Relaxed structures from a DFT study of an O vacancy near the interface of amorphous HfO2 on amorphous InGaZnO4

They can include metastable forms and reference structures, such as a clean host or a free molecule. Learned potentials proposed many of the starting structures, and made any amorphous part.

A reaction's end (Ga20H2Hf40In20O159Zn20, charge +2), relaxed in r2SCAN:
261
Lattice="11 0 0 0 11 0 0 0 26.3517" pbc="T T T"
O 7.961 1.127 0.007
O 6.076 8.405 0.072
In 1.713 9.318 0.263
O 5.232 0.084 0.473
O 4.283 5.768 0.453
Ga 0.799 4.308 0.699
O 3.441 8.309 0.693
O 10.337 5.563 0.847
Zn 5.242 2.027 1.035
In 9.673 2.025 0.981
O 0.184 7.947 1.125
Zn 6.943 7.393 1.524
O 7.639 9.824 1.518
O 7.183 5.349 1.615
In 4.872 9.572 1.848
O 0.68 2.771 1.931
In 9.689 9.516 1.889
O 0.746 10.283 1.87
In 1.909 1.019 1.956
O 1.79 5.315 1.992
Zn 7.286 0.614 2.105
O 3.656 2.147 2.228
Ga 8.976 5.482 2.229
In 3.608 6.606 2.26
O 8.741 7.431 2.275
O 6.632 2.402 2.395
Ga 0.637 6.753 2.474
O 9.279 0.78 2.675
O 9.226 3.633 2.653
O 5.374 7.727 2.761
Zn 2.969 3.785 2.895
Zn 6.202 4.199 2.917
O 3.216 10.429 2.857
O 1.972 7.809 3.123
O 5.854 10.845 3.415
O 4.516 4.885 3.464
O 10.433 5.918 3.623
Ga 1.618 9.6 3.594
Zn 4.245 0.927 3.749
In 0.105 3.834 3.785
Zn 8.158 2.461 3.909
O 10.332 9.256 3.938
O 1.222 0.612 4.108
O 7.646 5.961 4.493
In 9.107 7.577 4.517
In 10.193 0.348 4.623
O 1.993 3.987 4.571
In 5.782 7.186 4.748
O 3.66 6.817 4.934
Ga 6.839 10.37 4.867
O 6.754 3.272 5.046
O 7.291 8.64 4.994
O 8.167 0.68 5.236
O 10.186 2.633 5.194
O 3.731 1.735 5.409
O 2.055 9.422 5.443
In 3.644 4.801 5.558
Ga 7.254 4.816 5.89
In 2.018 0.621 6.106
Zn 5.415 2.163 6.09
Ga 2.993 8.001 6.134
O 5.972 0.084 6.344
O 5.632 5.615 6.314
O 9.912 7.511 6.468
O 10.96 10.738 6.513
O 4.752 8.464 6.707
Zn 0.381 8.793 6.777
Ga 10.625 3.058 6.942
Ga 7.731 0.98 7.095
O 0.069 4.769 7.43
O 8.33 4.899 7.387
O 1.818 7.433 7.413
Ga 4.87 10.131 7.48
O 0.988 1.926 7.616
O 3.276 4.489 7.579
Ga 9.758 6.1 7.586
O 6.456 2.248 7.715
Zn 5.549 6.965 7.729
O 3.136 10.719 7.712
O 9.184 2.171 7.766
Zn 1.736 5.607 8.091
O 8.454 10.602 8.084
In 10.393 0.404 8.457
O 7.194 7.265 8.687
O 0.585 9.55 8.845
In 7.795 3.472 8.919
O 5.739 10.398 9.057
Zn 2.024 2.271 9.166
Ga 4.196 4.523 9.262
O 4.506 6.431 9.26
O 10.248 6.687 9.327
In 7.559 9.185 9.258
Ga 2.37 9.991 9.259
Zn 5.502 1.384 9.434
O 3.932 2.664 9.549
O 6.092 4.468 10.021
O 3.64 8.894 9.992
O 2.393 5.388 10.108
Ga 10.89 8.34 10.071
O 2.166 0.463 10.294
O 7.172 1.965 10.279
O 10.078 0.953 10.43
In 6.324 6.586 10.543
Ga 3.147 7.135 10.53
O 9.025 3.976 10.57
O 9.27 9.047 10.613
Ga 9.631 5.699 10.771
O 1.331 2.74 10.96
O 1.388 7.9 11.069
O 6.49 8.767 11.104
Ga 4.915 9.837 11.089
In 8.282 0.633 11.35
O 5.087 0.66 11.319
Zn 0.648 0.63 11.548
In 3.408 1.821 11.566
Ga 1.708 4.401 11.625
O 8.175 6.425 11.619
Zn 6.738 3.328 11.696
O -0.001 5.211 11.902
O 4.542 6.739 11.884
O 3.502 3.902 12.125
In 9.862 3.218 12.402
In 8.556 8.441 12.544
O 0.324 9.981 12.572
O 4.206 9.4 12.767
O 7.925 2.167 12.89
Ga 4.458 5.211 12.875
Ga 1.058 8.34 12.945
O 8.111 10.511 13.046
O 10.79 1.582 13.223
O 6.18 4.51 13.159
O 10.389 7.496 13.338
O 2.701 1.027 13.352
Zn 5.493 8.211 13.428
O 2.006 6.71 13.451
O 1.212 3.944 13.584
Zn 7.746 5.786 13.646
O 7.197 7.617 13.843
Zn 10.252 10.727 13.917
O 9.387 4.606 13.96
Hf 0.223 5.735 14.094
Zn 3.283 10.314 14.145
Hf 1.46 2.145 14.43
Hf 7.441 1 14.618
O 4.236 5.503 14.708
O 1.845 8.86 14.757
O 5.676 2.277 15.094
Hf 2.974 7.123 15.26
O 4.702 8.188 15.296
Hf 5.662 4.258 15.395
O 8.992 10.924 15.394
O 0.705 0.34 15.517
O 8.468 2.396 15.717
O 7.332 5.241 15.652
O 6.115 10.858 15.742
O 1.653 5.641 15.844
O 2.911 2.611 15.856
O 0.16 2.824 15.932
O 10.21 6.052 15.892
Hf 9.155 4.337 16.131
O 3.403 10.695 16.078
Hf 10.042 1.212 16.526
Hf 4.528 1.274 16.521
Hf 5.769 9.071 16.727
Hf 1.324 9.742 16.689
O 7.478 8.141 16.941
O 2.391 7.851 17.15
O 10.791 8.269 17.165
O 5.404 4.349 17.355
Hf 0.604 6.425 17.431
Hf 1.765 3.346 17.463
O 10.866 4.353 17.636
O 10.494 10.62 17.754
O 8.296 4.638 17.936
O 5.07 7.447 17.94
O 5.878 1.526 18.04
Hf 6.697 6.13 18.149
Hf 9.018 8.735 18.137
O 9.33 1.95 18.331
O 3.476 2.294 18.277
O 2.236 10.271 18.366
O 5.1 9.988 18.52
O 2.084 5.114 18.583
O 1.011 1.962 18.659
O 8.008 10.415 18.771
Hf 3.523 8.518 19.03
Hf 5.236 3.261 19.166
Hf 9.789 3.77 19.203
O 8.14 7.19 19.198
O 10.57 6.142 19.315
Hf 9.83 0.342 19.537
Hf 6.282 0.294 19.693
Hf 2.592 0.856 19.684
O 5.854 5.328 19.725
O 1.677 7.746 19.73
O 10.019 9.099 19.944
O 6.88 2.58 20.2
O 4.577 1.301 20.376
Hf 1.328 5.725 20.378
O 8.629 4.718 20.499
H 9.92 2.09 20.565
O 3.012 9.952 20.628
O 0.557 0.2 20.671
O 0.292 3.978 20.733
O 4.275 7.645 20.685
O 4.193 3.852 20.814
Hf 9.235 6.605 20.919
O 8.325 0.416 21.099
Hf 0.809 9.114 21.066
O 2.289 2.031 21.396
O 6.113 9.981 21.403
Hf 4.6 5.771 21.614
H 8.476 1.178 21.687
O 0.114 7.008 21.745
Hf 7.441 3.707 21.792
Hf 0.41 2.178 21.861
O 7.923 7.771 21.869
O 2.501 5.925 21.977
O 6.419 5.31 22.322
Hf 4.198 9.257 22.281
Hf 4.144 2.363 22.36
Hf 7.94 9.687 22.388
O 2.109 8.679 22.603
O 10.122 9.492 22.565
O 4.106 0.245 22.845
O 8.848 5.522 22.83
O 6.196 2.449 22.899
O 8.902 2.716 22.882
O 5.068 7.443 23.124
O 4.122 4.296 23.239
O 0.628 0.783 23.446
O 0.515 3.354 23.489
Hf 1.499 6.971 23.468
Hf 7.188 6.746 23.633
O 8.582 0.116 23.941
O 7.266 8.823 24.073
Hf 9.788 4.319 24.176
O 3.265 2.099 24.305
Hf 7.473 1.869 24.441
Hf 10.442 10.36 24.382
O 0.022 5.987 24.538
O 3.945 9.301 24.521
O 6.164 0.32 24.578
O 2.906 6.361 24.695
Hf 4.159 0.255 24.904
O 5.831 5.86 24.924
O 0.626 8.584 24.888
Hf 1.233 2.01 25.022
O 8.113 3.692 25.131
Hf 3.957 4.375 25.222
O 8.407 6.508 25.272
Hf 4.526 7.438 25.369
O 5.474 3.146 25.844
Hf 7.283 10.031 25.822
O 10.852 0.718 25.92
O 10.646 3.276 25.873
Hf 10.124 7.239 25.866
O 9.306 9.258 25.886
O 2.189 3.688 25.992
O 2.413 0.39 26.135
Zn 6.82 4.705 26.188

A reaction's end (Ga20H2Hf40In20O159Zn20, charge +2), relaxed in r2SCAN:
261
Lattice="11 0 0 0 11 0 0 0 26.3517" pbc="T T T"
O 7.918 1.206 -0.001
O 6.049 8.476 0.081
In 1.693 9.363 0.261
O 5.2 0.135 0.469
O 4.29 5.807 0.472
Ga 0.785 4.364 0.691
O 3.414 8.342 0.714
O 10.34 5.636 0.9
Zn 5.258 2.078 1.011
In 9.646 2.094 0.958
O 0.161 8.018 1.131
Zn 6.948 7.463 1.517
O 7.631 9.879 1.503
O 7.18 5.405 1.608
In 4.86 9.616 1.85
O 0.662 2.822 1.919
In 9.676 9.585 1.898
O 0.73 10.341 1.865
In 1.896 1.071 1.959
O 1.792 5.364 1.978
Zn 7.283 0.664 2.105
O 3.656 2.195 2.198
Ga 8.957 5.536 2.268
In 3.594 6.657 2.294
O 8.735 7.49 2.289
O 6.616 2.446 2.393
Ga 0.612 6.786 2.456
O 9.273 0.836 2.666
O 9.209 3.68 2.659
O 5.373 7.771 2.761
Zn 2.959 3.827 2.873
Zn 6.195 4.247 2.884
O 3.204 10.476 2.854
O 1.94 7.849 3.123
O 5.85 10.887 3.407
O 4.513 4.912 3.452
O 10.429 5.962 3.641
Ga 1.602 9.643 3.591
Zn 4.243 0.98 3.731
In 0.096 3.873 3.784
Zn 8.151 2.501 3.911
O 10.33 9.308 3.942
O 1.219 0.654 4.11
O 7.66 5.988 4.483
In 9.116 7.623 4.529
In 10.191 0.394 4.629
O 1.991 4.024 4.553
In 5.791 7.218 4.743
O 3.662 6.842 4.901
Ga 6.835 10.403 4.857
O 7.294 8.675 4.988
O 6.753 3.294 5.056
O 8.164 0.707 5.235
O 10.183 2.663 5.192
O 3.733 1.772 5.401
O 2.063 9.454 5.435
In 3.651 4.822 5.542
Ga 7.261 4.843 5.883
In 2.028 0.643 6.105
Zn 5.416 2.185 6.098
Ga 2.994 8.021 6.107
O 5.967 0.103 6.339
O 5.637 5.649 6.295
O 9.911 7.535 6.481
O 10.968 10.755 6.512
O 4.755 8.475 6.691
Zn 0.389 8.809 6.781
Ga 10.626 3.073 6.945
Ga 7.73 0.989 7.098
O 0.074 4.784 7.422
O 8.334 4.908 7.383
O 1.827 7.437 7.386
Ga 4.876 10.139 7.474
O 0.994 1.944 7.61
O 3.293 4.5 7.562
Ga 9.759 6.112 7.588
O 6.456 2.253 7.722
Zn 5.55 6.981 7.727
O 3.144 10.73 7.71
O 9.189 2.179 7.767
Zn 1.749 5.613 8.077
O 8.459 10.606 8.075
In 10.399 0.407 8.453
O 7.201 7.269 8.679
O 0.595 9.54 8.841
In 7.796 3.474 8.919
O 5.747 10.395 9.051
Zn 2.015 2.275 9.173
Ga 4.204 4.522 9.252
O 4.515 6.432 9.252
O 10.256 6.679 9.332
In 7.569 9.187 9.255
Ga 2.379 9.994 9.252
Zn 5.504 1.383 9.446
O 3.929 2.668 9.55
O 6.099 4.466 10.015
O 3.641 8.892 9.991
O 2.408 5.38 10.1
Ga 10.902 8.333 10.073
O 2.156 0.462 10.289
O 7.183 1.952 10.28
O 10.097 0.937 10.425
In 6.337 6.583 10.54
Ga 3.159 7.127 10.528
O 9.018 3.966 10.586
O 9.28 9.041 10.608
Ga 9.637 5.688 10.776
O 1.326 2.745 10.96
O 1.396 7.876 11.073
O 6.5 8.761 11.098
Ga 4.925 9.825 11.088
O 5.069 0.65 11.314
In 8.306 0.627 11.353
Zn 0.653 0.576 11.559
In 3.398 1.819 11.568
Ga 1.717 4.402 11.623
O 8.184 6.42 11.62
Zn 6.79 3.325 11.697
O 0.007 5.2 11.904
O 4.555 6.726 11.873
O 3.494 3.893 12.15
In 9.897 3.199 12.404
In 8.57 8.421 12.538
O 0.315 9.928 12.58
O 4.227 9.373 12.767
O 7.946 2.143 12.896
Ga 4.483 5.201 12.862
Ga 1.061 8.29 12.953
O 8.109 10.483 13.034
O 6.218 4.512 13.149
O 10.769 1.522 13.203
O 2.652 0.987 13.322
O 2.022 6.652 13.447
O 10.392 7.455 13.354
Zn 5.518 8.214 13.461
O 1.162 3.886 13.59
Zn 7.786 5.78 13.696
O 7.219 7.599 13.854
Zn 10.248 10.679 13.932
O 9.385 4.572 13.975
Hf 0.239 5.699 14.104
Zn 3.261 10.277 14.112
Hf 1.419 2.083 14.437
Hf 7.44 0.938 14.607
O 4.278 5.471 14.697
O 1.856 8.799 14.749
O 5.671 2.216 15.01
Hf 5.704 4.198 15.343
Hf 3.013 7.076 15.259
O 4.729 8.156 15.328
O 8.979 10.852 15.403
O 0.673 0.294 15.522
O 7.357 5.196 15.747
O 6.088 10.773 15.677
O 8.434 2.322 15.756
O 2.877 2.564 15.82
O 0.084 2.771 15.931
O 1.692 5.59 15.854
O 10.248 5.98 15.909
O 3.337 10.677 16.029
Hf 9.251 4.225 16.141
Hf 4.524 1.207 16.429
Hf 10.014 1.121 16.575
Hf 5.87 8.987 16.745
Hf 1.347 9.701 16.68
O 7.563 8.002 16.878
O 10.847 8.206 17.133
O 2.448 7.79 17.15
O 5.334 4.233 17.27
Hf 0.65 6.373 17.44
Hf 1.795 3.314 17.454
O 10.926 4.303 17.666
O 10.514 10.547 17.78
O 5.864 1.397 17.935
O 8.416 4.548 17.944
O 5.166 7.312 17.932
Hf 6.838 6.009 18.019
Hf 9.061 8.676 18.091
O 3.493 2.238 18.218
O 2.283 10.201 18.346
O 9.39 1.893 18.403
O 5.117 9.852 18.492
O 1.076 1.927 18.644
O 2.134 5.073 18.619
O 7.987 10.325 18.564
Hf 5.268 3.103 19.023
Hf 3.602 8.414 18.99
O 8.166 7.117 19.166
Hf 9.829 3.734 19.257
O 10.576 6.083 19.341
Hf 9.771 0.251 19.614
Hf 2.644 0.789 19.611
O 6.296 4.932 19.582
Hf 6.374 0.228 19.697
O 1.689 7.707 19.696
O 10.033 9.034 19.928
O 6.913 2.346 20.017
O 4.597 1.237 20.305
Hf 1.327 5.723 20.379
O 3.038 9.883 20.605
O 0.607 0.178 20.651
H 9.931 2.017 20.686
O 0.372 3.924 20.716
O 8.72 4.644 20.66
O 4.25 7.49 20.665
O 8.228 0.259 20.92
O 4.665 3.836 20.943
Hf 9.216 6.634 20.94
Hf 0.85 9.078 21.017
O 2.4 2.094 21.282
Hf 7.013 3.815 21.391
O 6.028 9.955 21.401
O 0.116 7.053 21.74
Hf 0.55 2.127 21.789
O 7.932 7.878 21.846
Hf 4.498 5.861 21.905
O 2.408 5.866 22.055
H 8.892 2.079 22.222
O 6.441 5.511 22.268
Hf 4.185 9.315 22.272
Hf 7.939 9.812 22.347
Hf 4.161 2.339 22.38
O 2.098 8.683 22.598
O 10.095 9.576 22.552
O 4.072 0.267 22.848
O 6.157 2.501 22.823
O 8.678 2.834 22.799
O 8.928 5.766 22.92
O 4.987 7.508 23.163
O 4.067 4.31 23.305
O 0.682 0.794 23.433
O 0.425 3.324 23.432
Hf 1.45 7.019 23.507
Hf 7.237 6.861 23.638
O 8.559 0.248 23.92
Hf 9.792 4.391 24.114
O 7.239 8.907 24.073
O 3.241 2.108 24.307
Hf 7.352 1.984 24.439
Hf 10.406 10.424 24.356
O 6.113 0.385 24.568
O 0.014 6.011 24.611
O 3.887 9.341 24.552
O 2.893 6.406 24.704
Hf 4.112 0.28 24.934
O 5.82 5.928 24.895
O 0.594 8.625 24.884
Hf 1.203 2.062 25.013
O 8.132 3.775 25.074
Hf 3.969 4.415 25.284
O 8.341 6.603 25.372
Hf 4.506 7.493 25.395
O 5.533 3.165 25.781
Hf 7.266 10.106 25.806
O 10.813 0.803 25.892
O 10.636 3.369 25.855
Hf 10.093 7.301 25.896
O 9.29 9.334 25.87
O 2.189 3.723 25.995
Zn 6.897 4.848 26.139
O 2.372 0.436 26.15

A reaction's end (Ga20H2Hf40In20O159Zn20, charge +2), relaxed in r2SCAN:
261
Lattice="11 0 0 0 11 0 0 0 26.3517" pbc="T T T"
O 5.976 8.391 0.025
O 7.901 0.982 0.074
In 1.686 9.296 0.176
O 4.232 5.721 0.403
O 5.191 0.067 0.467
Ga 0.931 4.29 0.714
O 3.372 8.258 0.713
O 10.353 5.505 0.777
In 9.563 2.121 0.914
Zn 5.256 2.017 1.001
O 0.186 7.914 1.085
Zn 6.993 7.449 1.462
O 7.584 9.71 1.543
O 7.185 5.373 1.627
In 4.838 9.545 1.834
In 9.688 9.534 1.849
O 0.755 10.261 1.819
In 1.899 1.01 1.94
O 0.752 2.804 1.978
O 1.813 5.337 2.003
Zn 7.28 0.556 2.105
O 3.676 2.132 2.202
Ga 9 5.469 2.182
In 3.604 6.584 2.24
O 8.778 7.411 2.283
O 6.624 2.388 2.394
Ga 0.636 6.762 2.466
O 9.273 0.767 2.603
O 9.219 3.613 2.625
O 5.373 7.7 2.721
Zn 6.167 4.205 2.815
Zn 2.966 3.737 2.925
O 3.202 10.423 2.861
O 1.953 7.803 3.154
O 5.841 10.832 3.404
O 4.511 4.875 3.456
O 10.437 5.891 3.595
Ga 1.59 9.597 3.571
Zn 4.24 0.919 3.732
In 0.1 3.824 3.778
Zn 8.108 2.487 3.89
O 10.324 9.267 3.914
O 1.19 0.621 4.079
O 7.639 5.952 4.523
In 9.094 7.574 4.486
In 10.157 0.361 4.577
O 1.988 3.988 4.59
In 5.785 7.161 4.702
O 3.665 6.834 4.928
Ga 6.813 10.361 4.866
O 7.269 8.631 4.99
O 6.753 3.235 5.115
O 8.139 0.677 5.222
O 10.147 2.649 5.184
O 3.707 1.727 5.392
O 2.014 9.444 5.437
In 3.633 4.822 5.55
Ga 7.223 4.81 5.907
In 1.971 0.652 6.081
Zn 5.378 2.165 6.1
Ga 2.963 8.021 6.106
O 5.948 0.096 6.344
O 5.599 5.615 6.319
O 9.881 7.523 6.45
O 10.918 10.775 6.488
O 4.698 8.51 6.707
Zn 0.344 8.822 6.725
Ga 10.565 3.084 6.93
Ga 7.682 0.998 7.079
O 0.011 4.792 7.435
O 8.276 4.911 7.424
O 1.776 7.452 7.382
Ga 4.811 10.17 7.478
O 0.927 1.962 7.619
O 3.228 4.509 7.571
Ga 9.694 6.123 7.581
Zn 5.512 7.012 7.69
O 3.086 10.79 7.712
O 6.392 2.238 7.768
O 9.122 2.201 7.765
Zn 1.688 5.632 8.04
O 8.408 10.633 8.09
In 10.345 0.438 8.435
O 7.15 7.311 8.659
O 0.516 9.585 8.825
In 7.747 3.476 8.952
O 5.683 10.419 9.06
Zn 1.908 2.384 9.188
Ga 4.173 4.571 9.221
O 4.446 6.481 9.223
Ga 2.286 10.073 9.241
O 10.139 6.7 9.335
In 7.505 9.223 9.265
Zn 5.461 1.439 9.455
O 3.833 2.746 9.589
O 3.54 8.939 9.938
O 6.035 4.507 9.996
Ga 10.795 8.361 10.021
O 2.333 5.442 10.118
O 2.069 0.553 10.283
O 10.04 0.978 10.421
O 7.123 2.002 10.369
In 6.271 6.615 10.495
Ga 3.072 7.187 10.475
O 9.203 9.084 10.64
O 8.905 3.991 10.681
Ga 9.505 5.727 10.794
O 1.145 2.866 10.968
O 1.281 7.926 11.028
Ga 4.846 9.88 11.011
O 6.4 8.776 11.089
O 4.986 0.695 11.261
In 8.283 0.659 11.389
In 3.339 1.868 11.54
Zn 0.581 0.664 11.558
Ga 1.587 4.523 11.622
O 8.071 6.473 11.641
Zn 6.879 3.371 11.777
O 4.466 6.734 11.847
O 10.878 5.323 11.953
O 3.279 3.898 12.29
In 9.992 3.253 12.473
In 8.486 8.514 12.594
O 0.279 10.034 12.585
O 4.098 9.405 12.659
Ga 4.365 5.216 12.835
Ga 0.94 8.371 12.877
O 8.156 2.187 12.963
O 7.949 10.551 13.058
O 6.043 4.437 13.194
Zn 5.406 8.188 13.249
O 0.009 1.636 13.329
O 2.82 1.099 13.395
O 1.829 6.796 13.426
O 10.27 7.595 13.473
O 0.985 4.036 13.658
Zn 7.55 5.797 13.699
O 7.093 7.63 13.818
O 9.181 4.646 14.049
Zn 3.373 10.377 14.115
Hf 10.999 5.8 14.203
Zn 10.751 10.863 14.195
Hf 1.685 2.318 14.467
Hf 7.885 0.941 14.704
O 4.036 5.514 14.654
O 1.817 9.069 14.763
O 4.591 8.152 15.099
Hf 2.83 7.207 15.156
O 6.289 2.289 15.252
O 9.221 10.446 15.308
Hf 5.312 4.104 15.367
O 3.634 2.706 15.648
O 0.947 0.629 15.685
O 9.138 2.192 15.814
O 6.936 5.238 15.811
O 1.427 5.849 15.78
O 4.046 10.659 15.964
O 6.646 10.799 15.951
O 9.99 5.908 16.103
O 1.143 3.121 16.24
Hf 8.798 4.266 16.169
Hf 5.121 1.218 16.596
O 7.263 8.111 16.62
Hf 5.506 9.103 16.558
Hf 1.212 9.778 16.687
O 10.674 8.355 16.935
Hf 8.827 9.3 16.887
O 2.269 7.894 17.084
Hf 10.811 1.836 17.242
O 4.893 4.148 17.356
Hf 0.527 6.55 17.443
Hf 2.651 3.41 17.496
O 10.186 3.776 17.581
O 10.545 10.766 17.673
O 4.884 7.48 17.777
Hf 6.55 6.239 17.95
O 7.757 4.421 18.02
O 6.384 1.506 18.196
O 3.916 1.948 18.216
O 2.312 10.229 18.244
O 8.03 10.22 18.448
O 1.493 1.997 18.498
O 1.95 5.08 18.506
O 5.031 9.966 18.468
O 7.879 7.189 18.984
Hf 3.423 8.412 19
O 9.703 1.821 19.072
O 10.426 5.93 19.086
Hf 5.677 3.25 19.18
Hf 9.239 3.807 19.372
O 5.674 5.388 19.537
Hf 2.861 0.733 19.584
O 1.573 7.64 19.588
Hf 9.669 10.862 19.583
Hf 6.347 10.941 19.709
O 10.095 8.86 19.906
O 7.418 3.042 20.265
Hf 1.059 5.506 20.346
O 4.907 1.201 20.418
Hf 9.155 7.061 20.468
O 0.557 0.123 20.557
O 2.994 9.859 20.574
O 0.134 3.691 20.65
O 4.388 3.667 20.69
O 4.186 7.551 20.663
O 8.104 0.093 20.843
O 8.812 5.088 20.892
Hf 0.847 9.043 21.04
O 2.481 1.902 21.253
Hf 4.515 5.623 21.408
O 6.03 9.734 21.419
O 0.067 6.921 21.609
H 9.711 1.261 21.666
Hf 0.625 1.998 21.788
O 2.384 5.721 21.821
O 8.048 7.757 21.972
Hf 7.527 3.981 22.088
H 9.444 1.76 22.224
O 6.315 5.534 22.178
Hf 4.293 2.253 22.323
Hf 4.175 9.163 22.313
Hf 7.933 9.742 22.424
O 10.117 9.567 22.474
O 2.097 8.524 22.552
O 4.138 0.157 22.828
O 6.25 2.532 22.92
O 4.116 4.226 23.111
O 8.805 2.757 23.23
O 5.051 7.538 23.261
O 0.797 0.666 23.418
O 0.528 3.217 23.428
Hf 1.435 6.819 23.362
O 8.42 5.253 23.462
Hf 7.084 6.825 23.687
O 8.572 0.122 23.954
O 7.276 8.845 24.107
O 3.355 2.059 24.264
Hf 9.857 4.149 24.354
Hf 10.435 10.366 24.355
O 10.897 5.968 24.451
O 6.151 0.276 24.558
Hf 7.367 1.911 24.605
O 2.87 6.255 24.577
O 3.75 9.276 24.588
O 0.57 8.547 24.82
Hf 4.151 0.198 24.91
O 5.773 5.746 24.886
Hf 1.314 1.958 25.005
Hf 4.057 4.297 25.12
Hf 4.42 7.386 25.385
O 8.216 6.703 25.547
O 5.614 3.025 25.717
O 8.355 3.485 25.666
O 10.825 0.742 25.842
Hf 7.275 9.99 25.83
O 10.854 3.223 25.915
Hf 10.077 7.227 25.858
O 9.331 9.296 25.917
O 2.313 3.637 25.983
O 2.404 0.402 26.135
Zn 7.015 4.853 26.126
